Relaxed structures: Pnma Ni2Si(100) on Pnma BaSi2O5(100)

4 cells of Ni2Si(100) on 3 of BaSi2O5(100), with [010] along [010]; the film is strained by +3.5% and −1.8% in the plane and −0.7% along its normal. The learned potential PET-MAD placed the film on the substrate, for up to three pairs of terminations. DFT then relaxed up to 6 Å on each side of the interface, with the rest of the substrate held and the rest of the film rigid, and the same atoms of each slab alone.

The strained slab of Pnma Ni2Si(100) alone (80 Ni and 40 Si atoms), relaxed in r2SCAN+rVV10:
120
Lattice="0 7.658 0 -13.742 0 0 0 0 25.6" pbc="T T F"
Ni -7.022 0.004 7.086
Ni -0.151 0.003 7.086
Ni -7.022 3.833 7.086
Ni -0.151 3.833 7.086
Si -11.73 0.003 7.741
Si -4.859 0.004 7.741
Si -8.234 1.918 7.702
Si -1.363 1.918 7.702
Si -11.73 3.833 7.741
Si -4.859 3.833 7.741
Si -8.235 5.747 7.703
Si -1.364 5.747 7.703
Ni -9.467 0.004 7.766
Ni -2.596 0.004 7.766
Ni -9.467 3.833 7.766
Ni -2.596 3.832 7.766
Ni -12.894 1.918 8.354
Ni -6.023 1.919 8.354
Ni -12.895 5.747 8.355
Ni -6.024 5.748 8.355
Ni -10.511 1.918 8.888
Ni -3.64 1.918 8.888
Ni -10.511 5.747 8.888
Ni -3.64 5.747 8.888
Ni -7.609 0.004 9.383
Ni -0.738 0.005 9.383
Ni -7.609 3.832 9.383
Ni -0.738 3.831 9.383
Ni -12.059 0.004 10.018
Ni -5.188 0.004 10.018
Ni -12.059 3.833 10.018
Ni -5.188 3.833 10.018
Si -9.791 0.003 10.117
Si -2.921 0.003 10.117
Si -9.791 3.832 10.117
Si -2.921 3.832 10.117
Si -13.289 1.918 10.56
Si -6.418 1.918 10.561
Si -13.289 5.747 10.562
Si -6.418 5.747 10.561
Ni -8.664 1.917 10.762
Ni -1.793 1.917 10.763
Ni -8.663 5.746 10.762
Ni -1.792 5.746 10.761
Ni -11.085 1.92 11.376
Ni -4.214 1.92 11.376
Ni -11.084 5.749 11.376
Ni -4.213 5.749 11.376
Ni -7.073 0.002 11.769
Ni -0.202 0.002 11.769
Ni -7.073 3.831 11.769
Ni -0.202 3.831 11.769
Ni -9.508 3.828 12.455
Ni -2.637 3.828 12.455
Ni -9.508 7.657 12.455
Ni -2.637 7.657 12.455
Si -11.776 0.007 12.598
Si -4.905 0.007 12.598
Si -11.776 3.836 12.598
Si -4.905 3.836 12.598
Si -8.341 1.922 13.017
Si -1.47 1.922 13.017
Si -8.341 5.751 13.017
Si -1.47 5.751 13.017
Ni -12.943 1.914 13.158
Ni -6.072 1.914 13.158
Ni -12.943 5.743 13.158
Ni -6.072 5.743 13.158
Ni -10.556 1.917 13.804
Ni -3.684 1.917 13.804
Ni -10.556 5.747 13.804
Ni -3.684 5.747 13.804
Ni -7.576 0.006 14.18
Ni -0.705 0.006 14.18
Ni -7.576 3.835 14.18
Ni -0.705 3.835 14.18
Ni -12.069 0.011 14.881
Si -9.805 0.006 14.929
Ni -5.198 0.011 14.881
Si -2.934 0.006 14.929
Ni -12.069 3.84 14.881
Si -9.805 3.835 14.929
Ni -5.198 3.84 14.881
Si -2.934 3.835 14.929
Si -13.225 1.926 15.476
Ni -8.62 1.921 15.504
Si -6.354 1.926 15.476
Ni -1.749 1.921 15.504
Ni -8.62 5.75 15.504
Ni -1.749 5.75 15.504
Si -13.225 5.755 15.476
Si -6.354 5.755 15.476
Ni -11.008 1.926 16.185
Ni -4.137 1.926 16.185
Ni -11.008 5.755 16.185
Ni -4.137 5.755 16.185
Ni -7.087 0.013 16.677
Ni -0.216 0.013 16.677
Ni -7.087 3.841 16.677
Ni -0.216 3.841 16.677
Ni -9.472 0.012 17.173
Ni -2.601 0.012 17.173
Ni -9.472 3.841 17.173
Ni -2.601 3.841 17.173
Si -11.677 0.012 17.765
Si -4.806 0.012 17.765
Ni -12.889 1.926 17.817
Si -8.269 1.927 17.783
Ni -6.018 1.926 17.817
Si -1.398 1.927 17.783
Si -11.677 3.841 17.765
Si -4.806 3.841 17.765
Ni -12.889 5.755 17.817
Si -8.269 5.756 17.783
Ni -6.018 5.755 17.817
Si -1.398 5.756 17.783
Ni -10.451 1.926 18.457
Ni -3.58 1.926 18.457
Ni -10.451 5.755 18.457
Ni -3.58 5.755 18.457

The interface (18 Ba, 80 Ni, 90 O and 76 Si atoms), relaxed in r2SCAN+rVV10:
264
Lattice="0 7.658 0 -13.742 0 0 0 0 44.8" pbc="T T F"
Ba -10.48 1.917 6.566
Ba -5.899 1.917 6.566
Ba -1.319 1.917 6.566
O -12.558 0.407 6.911
O -7.978 0.407 6.911
O -3.397 0.407 6.911
O -12.557 3.424 6.914
O -7.977 3.424 6.914
O -3.396 3.424 6.914
O -13.538 5.745 7.886
O -8.957 5.745 7.886
O -4.376 5.745 7.886
Si -13.089 4.213 8.169
Si -8.508 4.213 8.169
Si -3.928 4.213 8.169
Si -13.089 7.277 8.168
Si -8.508 7.277 8.168
Si -3.927 7.277 8.168
O -9.861 0.405 8.696
O -5.281 0.405 8.696
O -0.7 0.405 8.696
O -9.865 3.428 8.695
O -5.284 3.428 8.695
O -0.703 3.428 8.695
O -12.154 4.273 9.52
O -7.573 4.273 9.52
O -2.992 4.273 9.52
O -12.15 7.214 9.516
O -7.569 7.214 9.516
O -2.988 7.214 9.516
Si -10.821 0.359 10.019
Si -6.241 0.359 10.019
Si -1.66 0.359 10.019
Si -10.823 3.472 10.019
Si -6.242 3.472 10.019
Si -1.661 3.472 10.019
O -11.264 1.915 10.299
O -6.683 1.915 10.299
O -2.103 1.915 10.299
O -10.244 4.107 11.34
O -5.664 4.107 11.34
O -1.083 4.107 11.34
O -10.244 7.38 11.34
O -5.664 7.38 11.34
O -1.083 7.38 11.34
Ba -12.746 5.743 11.91
Ba -8.165 5.743 11.91
Ba -3.584 5.743 11.91
Ba -10.158 1.914 13.085
Ba -5.577 1.914 13.085
Ba -0.996 1.914 13.085
O -12.659 0.278 13.655
O -8.078 0.278 13.655
O -3.498 0.278 13.655
O -12.659 3.551 13.655
O -8.078 3.551 13.655
O -3.498 3.551 13.655
O -11.594 5.743 14.677
O -7.013 5.743 14.677
O -2.433 5.743 14.677
Si -12.073 4.201 14.971
Si -7.493 4.201 14.971
Si -2.912 4.201 14.971
Si -12.073 7.286 14.971
Si -7.493 7.286 14.971
Si -2.912 7.286 14.971
O -10.752 0.453 15.467
O -6.171 0.453 15.467
O -1.591 0.453 15.467
O -10.752 3.376 15.467
O -6.171 3.376 15.467
O -1.591 3.376 15.467
O -13.042 4.282 16.287
O -8.462 4.282 16.287
O -3.881 4.282 16.287
O -13.042 7.205 16.287
O -8.462 7.205 16.287
O -3.881 7.205 16.287
Si -9.783 0.372 16.783
Si -5.202 0.372 16.783
Si -0.622 0.372 16.783
Si -9.783 3.457 16.783
Si -5.202 3.457 16.783
Si -0.622 3.457 16.783
O -9.304 1.914 17.077
O -4.723 1.914 17.077
O -0.142 1.914 17.077
O -10.369 4.107 18.099
O -5.788 4.107 18.099
O -1.207 4.107 18.099
O -10.369 7.38 18.099
O -5.788 7.38 18.099
O -1.207 7.38 18.099
Ba -12.448 5.743 18.669
Ba -7.867 5.743 18.669
Ba -3.287 5.743 18.669
Ba -10.455 1.914 19.844
Ba -5.875 1.914 19.844
Ba -1.294 1.914 19.844
O -12.642 0.308 20.328
O -12.643 3.521 20.328
O -7.924 0.28 20.373
O -7.925 3.549 20.373
O -3.488 0.263 20.522
O -3.489 3.567 20.521
O -13.677 5.744 21.314
O -9.013 5.744 21.356
Si -13.184 4.207 21.645
Si -13.183 7.28 21.645
Si -8.548 4.199 21.669
O -4.495 5.744 21.679
Si -8.547 7.288 21.669
Si -3.995 4.19 21.882
Si -3.994 7.297 21.882
O -9.876 0.454 22.122
O -9.877 3.376 22.121
O -0.725 0.446 22.227
O -0.727 3.384 22.226
O -5.264 0.459 22.508
O -5.267 3.371 22.506
O -12.16 4.329 22.895
O -12.158 7.157 22.893
O -7.61 4.297 22.999
O -7.608 7.189 22.998
O -2.947 4.264 23.143
O -2.944 7.221 23.143
Si -10.893 0.406 23.414
Si -10.895 3.422 23.414
Si -1.611 0.404 23.601
O -11.465 1.914 23.555
Si -1.613 3.425 23.601
Si -6.408 0.414 23.675
Si -6.409 3.415 23.674
O -6.977 1.914 23.827
O -2.117 1.914 23.873
O -10.354 4.11 24.715
O -10.354 7.377 24.715
O -0.931 4.125 24.853
O -0.929 7.364 24.854
O -6.037 4.102 25.065
Ba -8.458 5.743 25.128
O -6.037 7.385 25.066
Ba -12.495 5.743 25.24
Ba -3.963 5.744 25.154
Ni -1.232 3.857 26.726
Ni -1.229 7.631 26.727
Ni -6.232 3.853 27.081
Ni -6.232 7.635 27.081
Ni -9.634 1.916 27.514
Ni -2.75 1.915 27.53
Ni -9.578 5.745 27.731
Ni -2.668 5.745 27.694
Si -7.373 1.916 27.868
Si -3.953 0.025 28.147
Si -0.583 1.916 28.086
Si -3.952 3.806 28.148
Si -7.296 5.745 28.133
Si -0.516 5.745 28.182
Si -10.768 0.015 28.321
Ni -12.064 1.915 28.28
Ni -5.159 1.916 28.32
Si -10.768 3.816 28.321
Ni -12.003 5.745 28.349
Ni -5.065 5.744 28.329
Ni -8.457 0.035 28.683
Ni -8.457 3.796 28.683
Ni -1.795 0.031 28.964
Ni -1.794 3.801 28.964
Ni -13.069 3.834 29.412
Ni -13.07 7.655 29.412
Ni -6.126 3.853 29.495
Ni -6.126 7.635 29.495
Ni -10.157 1.915 29.846
Ni -3.299 1.916 29.917
Ni -10.175 5.743 29.966
Ni -3.293 5.743 29.99
Ni -7.676 1.916 30.302
Ni -7.707 5.745 30.421
Ni -0.826 1.916 30.468
Ni -0.839 5.745 30.494
Si -12.319 1.915 30.663
Si -5.46 1.915 30.693
Si -12.338 5.744 30.701
Si -5.461 5.744 30.708
Si -8.916 0.015 30.921
Si -8.915 3.815 30.921
Si -2.043 0.001 31.156
Si -2.043 3.829 31.156
Ni -11.156 0.011 31.296
Ni -4.306 0.005 31.342
Ni -11.157 3.818 31.297
Ni -4.306 3.823 31.342
Ni -13.584 0.008 31.909
Ni -6.777 0.022 31.888
Ni -13.584 3.829 31.909
Ni -6.777 3.816 31.888
Ni -9.51 1.913 32.234
Ni -2.677 1.913 32.291
Ni -9.513 5.741 32.279
Ni -2.672 5.742 32.318
Ni -11.985 1.912 32.99
Ni -5.114 1.912 32.99
Ni -11.985 5.741 32.99
Ni -5.114 5.741 32.99
Si -7.383 1.92 33.134
Si -0.512 1.92 33.134
Si -7.383 5.749 33.134
Si -0.512 5.749 33.134
Si -10.818 0.006 33.553
Si -3.947 0.006 33.553
Si -10.818 3.835 33.553
Si -3.947 3.835 33.553
Ni -8.547 3.825 33.711
Ni -1.677 3.825 33.711
Ni -8.547 7.654 33.711
Ni -1.677 7.654 33.711
Ni -13.036 -0.001 34.367
Ni -6.165 -0.001 34.367
Ni -13.036 3.828 34.367
Ni -6.165 3.828 34.367
Ni -10.033 1.919 34.687
Ni -3.162 1.919 34.687
Ni -10.033 5.748 34.687
Ni -3.162 5.748 34.687
Si -12.265 1.917 35.499
Ni -7.672 1.918 35.455
Si -5.394 1.917 35.499
Ni -0.801 1.918 35.455
Si -12.265 5.746 35.499
Ni -7.672 5.747 35.455
Si -5.394 5.746 35.499
Ni -0.801 5.747 35.455
Ni -11.093 0.003 35.97
Si -8.808 0.004 36.036
Ni -4.222 0.003 35.97
Si -1.937 0.004 36.036
Ni -11.093 3.832 35.97
Si -8.808 3.833 36.036
Ni -4.222 3.832 35.97
Si -1.937 3.833 36.036
Ni -13.427 0.003 36.869
Ni -6.556 0.003 36.869
Ni -13.427 3.832 36.869
Ni -6.556 3.832 36.869
Ni -9.703 1.919 37.175
Ni -2.832 1.919 37.175
Ni -9.703 5.748 37.175
Ni -2.832 5.748 37.175
Ni -12.037 1.919 37.772
Ni -5.166 1.919 37.772
Ni -12.037 5.748 37.772
Ni -5.166 5.748 37.772
Si -7.451 1.917 37.901
Si -0.58 1.917 37.901
Si -7.451 5.746 37.901
Si -0.58 5.746 37.901
Si -10.857 0.005 38.232
Si -3.986 0.005 38.232
Si -10.857 3.834 38.232
Si -3.986 3.834 38.232
Ni -8.59 0.003 38.338
Ni -1.719 0.003 38.338
Ni -8.59 3.832 38.338
Ni -1.719 3.832 38.338

The strained slab of Pnma Ni2Si(100) alone (80 Ni and 40 Si atoms), relaxed in r2SCAN+rVV10:
120
Lattice="0 7.658 0 -13.742 0 0 0 0 25.6" pbc="T T F"
Ni -13.363 0 7.218
Ni -6.492 0 7.218
Ni -13.363 3.829 7.218
Ni -6.492 3.829 7.218
Ni -9.816 1.915 7.495
Ni -2.945 1.915 7.496
Ni -9.816 5.744 7.495
Ni -2.945 5.744 7.496
Si -7.579 1.915 7.879
Si -0.708 1.915 7.88
Si -7.579 5.744 7.88
Si -0.708 5.744 7.88
Si -11.002 0.001 8.057
Si -4.131 0 8.057
Si -11.002 3.83 8.057
Si -4.13 3.829 8.059
Ni -12.198 1.915 8.302
Ni -5.327 1.914 8.302
Ni -12.198 5.744 8.302
Ni -5.327 5.744 8.302
Ni -8.681 0.001 8.626
Ni -1.81 0 8.626
Ni -8.681 3.829 8.626
Ni -1.81 3.829 8.626
Ni -13.111 0 9.546
Ni -6.24 0 9.546
Ni -13.111 3.829 9.546
Ni -6.24 3.829 9.546
Ni -10.278 1.91 9.859
Ni -3.407 1.914 9.859
Ni -10.278 5.739 9.859
Ni -3.407 5.742 9.859
Ni -7.801 1.915 10.279
Ni -0.93 1.915 10.28
Ni -7.801 5.744 10.279
Ni -0.93 5.744 10.28
Si -12.425 1.913 10.683
Si -5.555 1.914 10.683
Si -12.425 5.742 10.683
Si -5.555 5.743 10.683
Si -9.019 3.828 10.871
Si -2.148 3.828 10.871
Si -9.019 7.657 10.871
Si -2.148 7.657 10.871
Ni -11.251 3.826 11.32
Ni -4.38 3.827 11.32
Ni -11.251 7.655 11.32
Ni -4.38 7.656 11.32
Ni -6.883 0.004 11.887
Ni -0.012 0.004 11.887
Ni -6.884 3.833 11.887
Ni -0.012 3.833 11.887
Ni -9.588 1.911 12.221
Ni -2.717 1.911 12.221
Ni -9.588 5.74 12.221
Ni -2.717 5.74 12.221
Ni -12.069 1.91 12.964
Ni -5.198 1.91 12.964
Ni -12.069 5.739 12.964
Ni -5.198 5.739 12.964
Si -7.467 1.918 13.108
Si -0.596 1.918 13.108
Si -7.467 5.747 13.108
Si -0.596 5.747 13.108
Si -10.902 0.004 13.527
Si -4.031 0.004 13.527
Si -10.902 3.833 13.527
Si -4.031 3.833 13.527
Ni -8.631 3.823 13.684
Ni -1.76 3.823 13.684
Ni -8.631 7.652 13.684
Ni -1.76 7.652 13.684
Ni -13.12 3.827 14.341
Ni -6.248 3.827 14.341
Ni -13.12 7.656 14.341
Ni -6.248 7.656 14.341
Ni -10.116 1.917 14.661
Ni -3.245 1.917 14.661
Ni -10.116 5.746 14.661
Ni -3.245 5.746 14.661
Ni -7.756 1.916 15.428
Ni -0.885 1.916 15.428
Ni -7.756 5.745 15.428
Ni -0.885 5.745 15.428
Si -12.349 1.915 15.473
Si -5.478 1.915 15.473
Si -12.349 5.744 15.473
Si -5.478 5.744 15.473
Ni -11.177 0.001 15.944
Ni -4.306 0.001 15.944
Ni -11.177 3.83 15.944
Ni -4.306 3.83 15.944
Si -8.892 0.002 16.01
Si -2.021 0.002 16.01
Si -8.892 3.831 16.01
Si -2.021 3.831 16.01
Ni -13.511 0.002 16.843
Ni -6.64 0.002 16.843
Ni -13.511 3.831 16.843
Ni -6.64 3.831 16.843
Ni -9.787 1.917 17.148
Ni -2.916 1.917 17.148
Ni -9.787 5.746 17.148
Ni -2.916 5.746 17.148
Ni -12.121 1.918 17.746
Ni -5.25 1.918 17.746
Ni -12.121 5.747 17.746
Ni -5.25 5.747 17.746
Si -7.535 1.915 17.875
Si -0.664 1.915 17.875
Si -7.535 5.744 17.875
Si -0.664 5.744 17.875
Si -10.941 0.003 18.206
Si -4.07 0.003 18.206
Si -10.941 3.832 18.206
Si -4.07 3.832 18.206
Ni -8.674 0.001 18.312
Ni -1.803 0.001 18.312
Ni -8.674 3.83 18.312
Ni -1.803 3.83 18.312

The interface (18 Ba, 80 Ni, 90 O and 76 Si atoms), relaxed in r2SCAN+rVV10:
264
Lattice="0 7.658 0 -13.742 0 0 0 0 46.08" pbc="T T F"
Ba -10.48 1.917 7.12
Ba -5.899 1.917 7.12
Ba -1.319 1.917 7.12
O -12.558 0.407 7.466
O -7.978 0.407 7.466
O -3.397 0.407 7.466
O -12.557 3.424 7.469
O -7.977 3.424 7.469
O -3.396 3.424 7.469
O -13.538 5.745 8.441
O -8.957 5.745 8.441
O -4.376 5.745 8.441
Si -13.089 4.213 8.723
Si -8.508 4.213 8.723
Si -3.928 4.213 8.723
Si -13.089 7.277 8.722
Si -8.508 7.277 8.722
Si -3.927 7.277 8.722
O -9.865 3.428 9.249
O -5.284 3.428 9.249
O -0.703 3.428 9.249
O -9.861 0.405 9.251
O -5.281 0.405 9.251
O -0.7 0.405 9.251
O -12.154 4.273 10.074
O -7.573 4.273 10.074
O -2.992 4.273 10.074
O -12.15 7.214 10.071
O -7.569 7.214 10.071
O -2.988 7.214 10.071
Si -10.821 0.359 10.574
Si -6.241 0.359 10.574
Si -1.66 0.359 10.574
Si -10.823 3.472 10.574
Si -6.242 3.472 10.574
Si -1.661 3.472 10.574
O -11.264 1.915 10.854
O -6.683 1.915 10.854
O -2.103 1.915 10.854
O -10.244 4.107 11.894
O -5.664 4.107 11.894
O -1.083 4.107 11.894
O -10.244 7.38 11.894
O -5.664 7.38 11.894
O -1.083 7.38 11.894
Ba -12.746 5.743 12.465
Ba -8.165 5.743 12.465
Ba -3.584 5.743 12.465
Ba -10.158 1.914 13.64
Ba -5.577 1.914 13.64
Ba -0.996 1.914 13.64
O -12.659 0.278 14.21
O -8.078 0.278 14.21
O -3.498 0.278 14.21
O -12.659 3.551 14.21
O -8.078 3.551 14.21
O -3.498 3.551 14.21
O -11.594 5.743 15.232
O -7.013 5.743 15.232
O -2.433 5.743 15.232
Si -12.073 4.201 15.526
Si -7.493 4.201 15.526
Si -2.912 4.201 15.526
Si -12.073 7.286 15.526
Si -7.493 7.286 15.526
Si -2.912 7.286 15.526
O -10.752 0.453 16.022
O -6.171 0.453 16.022
O -1.591 0.453 16.022
O -10.752 3.376 16.022
O -6.171 3.376 16.022
O -1.591 3.376 16.022
O -13.042 4.282 16.842
O -8.462 4.282 16.842
O -3.881 4.282 16.842
O -13.042 7.205 16.842
O -8.462 7.205 16.842
O -3.881 7.205 16.842
Si -9.783 0.372 17.338
Si -5.202 0.372 17.338
Si -0.622 0.372 17.338
Si -9.783 3.457 17.338
Si -5.202 3.457 17.338
Si -0.622 3.457 17.338
O -9.304 1.914 17.632
O -4.723 1.914 17.632
O -0.142 1.914 17.632
O -10.369 4.107 18.654
O -5.788 4.107 18.654
O -1.207 4.107 18.654
O -10.369 7.38 18.654
O -5.788 7.38 18.654
O -1.207 7.38 18.654
Ba -12.448 5.743 19.224
Ba -7.867 5.743 19.224
Ba -3.287 5.743 19.224
Ba -10.455 1.914 20.399
Ba -5.875 1.914 20.399
Ba -1.294 1.914 20.399
O -12.672 0.319 20.84
O -12.67 3.51 20.839
O -7.818 0.232 21.006
O -3.506 0.277 21.022
O -7.81 3.601 21.008
O -3.504 3.551 21.022
O -13.672 5.742 21.87
O -8.898 5.743 22.106
Si -13.163 4.199 22.172
O -4.504 5.743 22.151
Si -13.169 7.288 22.172
Si -8.427 4.189 22.334
Si -8.434 7.299 22.332
Si -3.981 4.199 22.381
Si -3.986 7.289 22.38
O -9.773 0.481 22.719
O -9.761 3.343 22.724
O -0.665 0.456 22.836
O -0.652 3.369 22.844
O -5.209 0.464 23.078
O -5.198 3.364 23.087
O -12.067 4.335 23.348
O -12.08 7.159 23.354
O -2.89 4.302 23.588
O -2.902 7.192 23.593
O -7.5 4.239 23.694
O -7.51 7.256 23.694
Si -10.857 0.412 23.959
Si -10.85 3.419 23.959
O -11.448 1.917 24.069
Si -1.635 0.409 24.157
Si -1.63 3.421 24.159
Si -6.247 0.419 24.33
Si -6.243 3.411 24.333
O -2.175 1.916 24.367
O -6.762 1.916 24.604
O -10.386 4.131 25.269
O -10.39 7.357 25.268
O -1.138 4.134 25.488
O -1.139 7.352 25.484
Ba -12.715 5.743 25.573
O -5.751 4.106 25.71
Ba -8.525 5.746 25.658
Ba -3.469 5.743 25.729
O -5.754 7.379 25.704
Si -5.81 3.873 27.617
Si -5.81 7.613 27.616
Ni -1.158 3.857 27.678
Ni -1.159 7.629 27.678
Ni -8.064 0.016 28.096
Ni -8.065 3.811 28.096
Si -12.649 0.025 28.17
Ni -4.645 1.914 28.232
Si -2.349 1.914 28.156
Si -12.648 3.804 28.171
Si -9.257 1.913 28.361
Ni -4.607 5.744 28.445
Si -2.252 5.743 28.549
Ni -11.522 1.914 28.581
Ni -11.485 5.743 28.578
Si -9.213 5.742 28.649
Ni -6.897 1.913 28.978
Ni -0.167 1.914 29.045
Ni -6.904 5.742 28.962
Ni -0.07 5.743 29.11
Ni -3.177 0.052 29.274
Ni -3.178 3.777 29.273
Ni -10.096 0.033 29.484
Ni -10.097 3.794 29.484
Ni -5.553 3.845 30.083
Ni -5.552 7.638 30.084
Si -1.001 0.003 30.185
Si -1.001 3.825 30.184
Si -7.784 3.836 30.336
Si -7.784 7.648 30.336
Ni -12.454 0.005 30.375
Ni -12.455 3.821 30.376
Si -4.388 1.913 30.52
Si -4.379 5.742 30.712
Si -11.217 1.913 30.815
Ni -2.132 1.915 30.793
Si -11.242 5.742 30.826
Ni -8.918 1.913 30.86
Ni -8.947 5.742 30.935
Ni -2.107 5.743 30.869
Ni -6.513 1.913 31.498
Ni -6.548 5.742 31.511
Ni -13.493 1.913 31.569
Ni -13.479 5.743 31.588
Ni -3.688 0.033 31.81
Ni -3.688 3.794 31.81
Ni -10.528 0.002 31.94
Ni -10.528 3.825 31.94
Ni -1.272 0.002 32.529
Ni -1.272 3.82 32.528
Ni -8.1 0 32.597
Ni -8.099 3.816 32.596
Si -5.836 0 32.726
Si -5.836 3.821 32.726
Si -12.762 3.821 32.78
Si -12.762 7.656 32.78
Si -9.287 1.92 33.165
Si -2.416 1.92 33.165
Si -9.287 5.749 33.165
Si -2.416 5.749 33.165
Ni -11.556 1.912 33.306
Ni -4.685 1.912 33.306
Ni -11.556 5.741 33.306
Ni -4.685 5.741 33.306
Ni -7.082 1.878 34.003
Ni -0.211 1.878 34.003
Ni -7.082 5.707 34.003
Ni -0.211 5.707 34.003
Ni -9.995 0.002 34.312
Ni -3.124 0.002 34.312
Ni -9.995 3.831 34.312
Ni -3.124 3.831 34.312
Ni -12.421 3.814 34.99
Ni -5.551 3.814 34.99
Ni -12.421 7.643 34.99
Ni -5.551 7.643 34.99
Si -7.815 3.81 35.215
Si -0.944 3.81 35.215
Si -7.815 7.639 35.215
Si -0.944 7.639 35.215
Si -11.249 1.902 35.572
Si -4.378 1.902 35.572
Si -11.249 5.731 35.572
Si -4.378 5.731 35.572
Ni -8.975 1.901 35.823
Ni -2.104 1.901 35.823
Ni -8.975 5.73 35.823
Ni -2.104 5.73 35.823
Ni -13.423 1.901 36.399
Ni -6.552 1.901 36.399
Ni -13.423 5.73 36.399
Ni -6.552 5.73 36.399
Ni -10.471 3.816 36.667
Ni -3.6 3.816 36.667
Ni -10.471 7.645 36.667
Ni -3.6 7.645 36.667
Ni -8.054 3.815 37.507
Ni -1.183 3.815 37.507
Ni -8.054 7.644 37.507
Ni -1.183 7.644 37.507
Ni -11.458 1.901 37.93
Ni -4.587 1.901 37.93
Ni -11.458 5.73 37.93
Ni -4.587 5.73 37.93
Si -12.648 3.816 38.086
Si -5.777 3.816 38.086
Si -12.648 7.645 38.086
Si -5.777 7.645 38.086
Si -9.191 1.902 38.199
Si -2.32 1.902 38.199
Si -9.191 5.731 38.199
Si -2.32 5.731 38.199
Ni -6.97 1.899 38.731
Ni -0.1 1.899 38.731
Ni -6.97 5.728 38.731
Ni -0.1 5.728 38.731
Ni -10.225 3.817 38.966
Ni -3.353 3.817 38.966
Ni -10.225 7.646 38.966
Ni -3.353 7.646 38.966

The strained slab of Pnma Ni2Si(100) alone (80 Ni and 40 Si atoms), relaxed in r2SCAN+rVV10:
120
Lattice="0 7.658 0 -13.742 0 0 0 0 25.6" pbc="T T F"
Ni -8.037 3.826 7.316
Ni -1.165 3.826 7.316
Ni -8.037 7.655 7.316
Ni -1.166 7.655 7.316
Si -12.618 3.827 7.353
Si -5.747 3.827 7.353
Si -12.618 7.656 7.353
Si -5.747 7.656 7.353
Si -9.212 1.911 7.708
Si -2.341 1.911 7.708
Si -9.212 5.74 7.708
Si -2.341 5.74 7.709
Ni -11.49 1.912 7.786
Ni -4.619 1.913 7.785
Ni -11.49 5.742 7.785
Ni -4.619 5.741 7.786
Ni -6.947 1.911 8.401
Ni -0.077 1.911 8.401
Ni -6.948 5.74 8.401
Ni -0.076 5.74 8.401
Ni -10.102 3.827 8.706
Ni -3.231 3.826 8.706
Ni -10.102 7.656 8.706
Ni -3.231 7.656 8.706
Ni -12.46 3.824 9.613
Si -7.859 3.826 9.616
Ni -5.589 3.824 9.613
Si -0.988 3.826 9.616
Ni -12.46 7.653 9.613
Si -7.859 7.655 9.616
Ni -5.59 7.653 9.613
Si -0.988 7.655 9.616
Si -11.259 1.909 10.055
Si -4.388 1.909 10.054
Si -11.259 5.738 10.054
Si -4.388 5.738 10.055
Ni -8.985 1.912 10.178
Ni -2.114 1.911 10.178
Ni -8.985 5.74 10.178
Ni -2.114 5.741 10.178
Ni -13.468 1.909 10.904
Ni -6.597 1.909 10.904
Ni -13.468 5.738 10.904
Ni -6.598 5.738 10.904
Ni -10.544 3.825 11.22
Ni -3.673 3.824 11.22
Ni -10.544 7.653 11.22
Ni -3.673 7.654 11.22
Ni -8.127 3.82 11.908
Ni -1.256 3.82 11.908
Ni -8.127 7.649 11.908
Ni -1.256 7.649 11.908
Si -12.737 3.821 12.096
Si -5.866 3.821 12.096
Si -12.737 7.65 12.096
Si -5.866 7.65 12.096
Si -9.289 1.915 12.506
Si -2.418 1.915 12.506
Si -9.289 5.744 12.506
Si -2.418 5.744 12.506
Ni -11.558 1.908 12.647
Ni -4.687 1.908 12.647
Ni -11.558 5.737 12.647
Ni -4.687 5.737 12.647
Ni -7.085 1.874 13.344
Ni -0.213 1.874 13.344
Ni -7.085 5.703 13.344
Ni -0.213 5.703 13.344
Ni -9.997 3.826 13.653
Ni -3.126 3.826 13.653
Ni -9.997 7.655 13.653
Ni -3.126 7.655 13.653
Ni -12.424 3.81 14.331
Ni -5.553 3.81 14.331
Ni -12.424 7.639 14.331
Ni -5.553 7.639 14.331
Si -7.818 3.805 14.556
Si -0.947 3.805 14.556
Si -7.818 7.634 14.556
Si -0.947 7.634 14.556
Si -11.252 1.898 14.913
Si -4.381 1.898 14.913
Si -11.252 5.727 14.913
Si -4.381 5.727 14.913
Ni -8.978 1.897 15.164
Ni -2.107 1.897 15.164
Ni -8.978 5.726 15.164
Ni -2.107 5.726 15.164
Ni -13.425 1.897 15.739
Ni -6.554 1.897 15.739
Ni -13.425 5.726 15.739
Ni -6.554 5.726 15.739
Ni -10.473 3.812 16.008
Ni -3.602 3.812 16.008
Ni -10.473 7.641 16.008
Ni -3.602 7.641 16.008
Ni -8.057 3.81 16.847
Ni -1.186 3.81 16.847
Ni -8.057 7.639 16.847
Ni -1.186 7.639 16.847
Ni -11.46 1.897 17.271
Ni -4.589 1.897 17.271
Ni -11.46 5.726 17.271
Ni -4.589 5.726 17.271
Si -12.65 3.812 17.427
Si -5.779 3.812 17.427
Si -12.65 7.641 17.427
Si -5.779 7.641 17.427
Si -9.194 1.897 17.539
Si -2.323 1.897 17.539
Si -9.194 5.726 17.539
Si -2.323 5.726 17.539
Ni -6.973 1.895 18.072
Ni -0.102 1.895 18.072
Ni -6.973 5.724 18.072
Ni -0.102 5.724 18.072
Ni -10.227 3.812 18.307
Ni -3.356 3.812 18.307
Ni -10.227 7.641 18.307
Ni -3.356 7.641 18.307
